Relaxed crystal structures

BaCoSi3O9 (P-6c2), relaxed in r2SCAN:
{"group": "P-6c2", "cell": {"a": 6.555, "c": 9.561}, "sites": [["Ba", "2e", "2/3", "1/3", 0], ["Co", "2c", "1/3", "2/3", 0], ["Si", "6k", 0.0861, 0.298, 0.25], ["O", "6k", 0.2619, 0.1878, 0.25], ["O", "12l", 0.0958, 0.4378, 0.1097]]}

NaNiSi2O6 (C2/c), relaxed in r2SCAN:
{"group": "C2/c", "cell": {"a": 9.585, "b": 8.682, "c": 5.219, "beta": 108.88}, "sites": [["Na", "4e", 0, 0.2982, 0.25], ["Ni", "4e", 0, 0.9086, 0.25], ["Si", "8f", 0.2913, 0.0938, 0.2217], ["O", "8f", 0.1095, 0.0819, 0.1238], ["O", "8f", 0.3575, 0.2621, 0.3019], ["O", "8f", 0.3519, 0.0103, -0.0009]]}

Ca3Ni2GeSi3O15 (C2/c), relaxed in r2SCAN:
{"group": "C2/c", "cell": {"a": 19.307, "b": 8.55, "c": 6.802, "beta": 114.45}, "sites": [["Ca", "4e", 0, 0.1653, 0.25], ["Ca", "8f", 0.332, 0.1663, 0.2451], ["Ge", "4b", 0.5, 0, 0.5], ["Ni", "8f", 0.1665, 0.0014, 0.4997], ["Si", "4e", 0, 0.1859, 0.75], ["Si", "8f", 0.3317, 0.1905, 0.748], ["O", "4e", 0.5, 0.0712, 0.75], ["O", "8f", 0.1671, 0.0766, 0.7506], ["O", "8f", 0.0636, 0.0666, 0.9182], ["O", "8f", 0.3952, 0.0693, 0.9105], ["O", "8f", 0.7319, 0.071, 0.9203], ["O", "8f", 0.1324, 0.2038, 0.3878], ["O", "8f", 0.466, 0.2057, 0.3871], ["O", "8f", 0.7989, 0.2014, 0.3884]]}

Sr3Ni2GeSi3O15 (Cc), relaxed in r2SCAN:
{"group": "Cc", "cell": {"a": 19.187, "b": 8.836, "c": 6.79, "beta": 107.57}, "sites": [["Sr", "4a", 0, 0.1551, 0], ["Sr", "4a", 0.1625, 0.3368, 0.8167], ["Sr", "4a", 0.3256, 0.1579, 0.625], ["Ni", "4a", 0.1625, 0.0015, 0.564], ["Ni", "4a", 0.4951, 0.0021, 0.2301], ["Ge", "4a", 0.331, 0.4954, 0.8963], ["Si", "4a", 0.1614, 0.3076, 0.3114], ["Si", "4a", 0.334, 0.1965, 0.1514], ["Si", "4a", 0.4929, 0.2999, 0.9781], ["O", "4a", 0.0279, 0.3026, 0.687], ["O", "4a", 0.0539, 0.0888, 0.4338], ["O", "4a", 0.0967, 0.4222, 0.3453], ["O", "4a", 0.1309, 0.2008, 0.1076], ["O", "4a", 0.1629, 0.0616, 0.8147], ["O", "4a", 0.193, 0.2044, 0.519], ["O", "4a", 0.2245, 0.4221, 0.2784], ["O", "4a", 0.2738, 0.0848, 0.1987], ["O", "4a", 0.2984, 0.2966, 0.9413], ["O", "4a", 0.3282, 0.4329, 0.6422], ["O", "4a", 0.3661, 0.3082, 0.3501], ["O", "4a", 0.3968, 0.0804, 0.1122], ["O", "4a", 0.4305, 0.4151, 0.0137], ["O", "4a", 0.4597, 0.1911, 0.7752], ["O", "4a", 0.4957, 0.0689, 0.4811]]}

Ca3Ni2GeSi3O15 (P-1), relaxed in r2SCAN:
{"group": "P-1", "cell": {"a": 6.718, "b": 8.592, "c": 10.197, "alpha": 113.49, "beta": 105.85, "gamma": 91.15}, "sites": [["Ca", "2i", 0.0601, 0.3258, 0.3295], ["Ca", "2i", 0.2816, 0.3421, 0.0084], ["Ca", "2i", 0.3786, 0.9921, 0.6562], ["Ni", "2i", 0.1668, 0.3352, 0.6682], ["Ni", "2i", 0.3332, 0.6672, 0.3341], ["Ge", "1a", 0, 0, 0], ["Ge", "1d", 0.5, 0, 0], ["Si", "2i", 0.0835, 0.9713, 0.324], ["Si", "2i", 0.2507, 0.693, 0.0091], ["Si", "2i", 0.4184, 0.641, 0.66], ["O", "2i", 0.0406, 0.7603, 0.9375], ["O", "2i", 0.0283, 0.14, 0.4481], ["O", "2i", 0.0786, 0.597, 0.3384], ["O", "2i", 0.1198, 0.1771, 0.7501], ["O", "2i", 0.1262, 0.0407, 0.2049], ["O", "2i", 0.2117, 0.625, 0.1313], ["O", "2i", 0.2121, 0.4975, 0.5879], ["O", "2i", 0.2495, 0.0687, 0.9899], ["O", "2i", 0.3087, 0.5253, 0.887], ["O", "2i", 0.296, 0.9013, 0.3934], ["O", "2i", 0.3705, 0.4319, 0.2749], ["O", "2i", 0.38, 0.8148, 0.7904], ["O", "2i", 0.4112, 0.2643, 0.6707], ["O", "2i", 0.452, 0.8437, 0.0827], ["O", "2i", 0.4542, 0.7108, 0.5383]]}

Ca2CoMnSi2O10 (P-1), relaxed in r2SCAN:
{"group": "P-1", "cell": {"a": 6.732, "b": 5.341, "c": 5.423, "alpha": 74.38, "beta": 77.9, "gamma": 104.85}, "sites": [["Ca", "2i", 0.7188, 0.6772, 0.6456], ["Mn", "1a", 0, 0, 0], ["Co", "1d", 0.5, 0, 0], ["Si", "2i", 0.7591, 0.3256, 0.2952], ["O", "2i", 0.7373, 0.9255, 0.9395], ["O", "2i", 0.5797, 0.2483, 0.5793], ["O", "2i", 0.9173, 0.6365, 0.2439], ["O", "2i", 0.6345, 0.3282, 0.0662], ["O", "2i", 0.9031, 0.1195, 0.2951]]}

Ca2CoMnSi2O10 (P-1), relaxed in HSE06:
{"group": "P-1", "cell": {"a": 6.741, "b": 5.331, "c": 5.432, "alpha": 74.59, "beta": 77.73, "gamma": 104.84}, "sites": [["Ca", "2i", 0.7187, 0.6776, 0.6452], ["Mn", "1a", 0, 0, 0], ["Co", "1d", 0.5, 0, 0], ["Si", "2i", 0.7585, 0.3254, 0.2942], ["O", "2i", 0.7367, 0.9273, 0.9377], ["O", "2i", 0.5812, 0.2484, 0.5788], ["O", "2i", 0.9144, 0.6379, 0.2415], ["O", "2i", 0.633, 0.3253, 0.0671], ["O", "2i", 0.9032, 0.1202, 0.2922]]}

Cd2CoMnSi2O10 (P-1), relaxed in r2SCAN:
{"group": "P-1", "cell": {"a": 6.74, "b": 5.331, "c": 5.337, "alpha": 74.23, "beta": 78.26, "gamma": 105.01}, "sites": [["Cd", "2i", 0.7167, 0.6739, 0.6429], ["Mn", "1a", 0, 0, 0], ["Co", "1d", 0.5, 0, 0], ["Si", "2i", 0.7579, 0.3252, 0.2946], ["O", "2i", 0.7381, 0.9235, 0.9282], ["O", "2i", 0.5732, 0.2492, 0.578], ["O", "2i", 0.9181, 0.635, 0.244], ["O", "2i", 0.6406, 0.3303, 0.0536], ["O", "2i", 0.8956, 0.1114, 0.3004]]}

Sr2CoMnSi2O10 (P-1), relaxed in r2SCAN:
{"group": "P-1", "cell": {"a": 6.812, "b": 5.388, "c": 5.66, "alpha": 74.24, "beta": 78.52, "gamma": 104.94}, "sites": [["Sr", "2i", 0.7188, 0.6801, 0.645], ["Mn", "1a", 0, 0, 0], ["Co", "1d", 0.5, 0, 0], ["Si", "2i", 0.7678, 0.3244, 0.2869], ["O", "2i", 0.7294, 0.9148, 0.9685], ["O", "2i", 0.6029, 0.2382, 0.5681], ["O", "2i", 0.9238, 0.6365, 0.2307], ["O", "2i", 0.6349, 0.3177, 0.0751], ["O", "2i", 0.914, 0.1246, 0.2792]]}

Sr2CoMnSi2O10 (P21), relaxed in r2SCAN:
{"group": "P2_1", "cell": {"a": 5.69, "b": 8.913, "c": 7.319, "beta": 91.46}, "sites": [["Sr", "2a", 0.2256, 0, 0.3207], ["Sr", "2a", 0.2606, 0.7938, 0.8202], ["Co", "2a", 0.0031, 0.6441, 0.2431], ["Mn", "2a", 0.4979, 0.1492, 0.7457], ["Si", "2a", 0.2523, 0.4301, 0.908], ["Si", "2a", 0.2657, 0.3627, 0.4054], ["O", "2a", 0.0139, 0.3255, 0.9117], ["O", "2a", 0.018, 0.4563, 0.3897], ["O", "2a", 0.2165, 0.5397, 0.7369], ["O", "2a", 0.238, 0.7189, 0.3726], ["O", "2a", 0.2428, 0.0754, 0.8734], ["O", "2a", 0.2691, 0.2407, 0.5836], ["O", "2a", 0.2809, 0.5537, 0.0841], ["O", "2a", 0.2927, 0.2532, 0.2343], ["O", "2a", 0.495, 0.3312, 0.887], ["O", "2a", 0.497, 0.4745, 0.4056]]}

Sr2CoMnSi2O10 (P21/c), relaxed in r2SCAN:
{"group": "P2_1/n", "cell": {"a": 6.659, "b": 8.834, "c": 6.8, "beta": 112.53}, "sites": [["Sr", "4e", -0.0118, 0.1594, 0.2442], ["Co", "2b", 0.5, 0, 0], ["Mn", "2c", 0.5, 0, 0.5], ["Si", "4e", 0.9836, 0.1955, 0.7476], ["O", "4e", 0.4968, 0.0584, 0.7562], ["O", "4e", 0.1642, 0.0853, 0.9112], ["O", "4e", 0.7938, 0.0823, 0.5841], ["O", "4e", 0.8876, 0.3059, 0.8863], ["O", "4e", 0.0868, 0.2969, 0.6073]]}
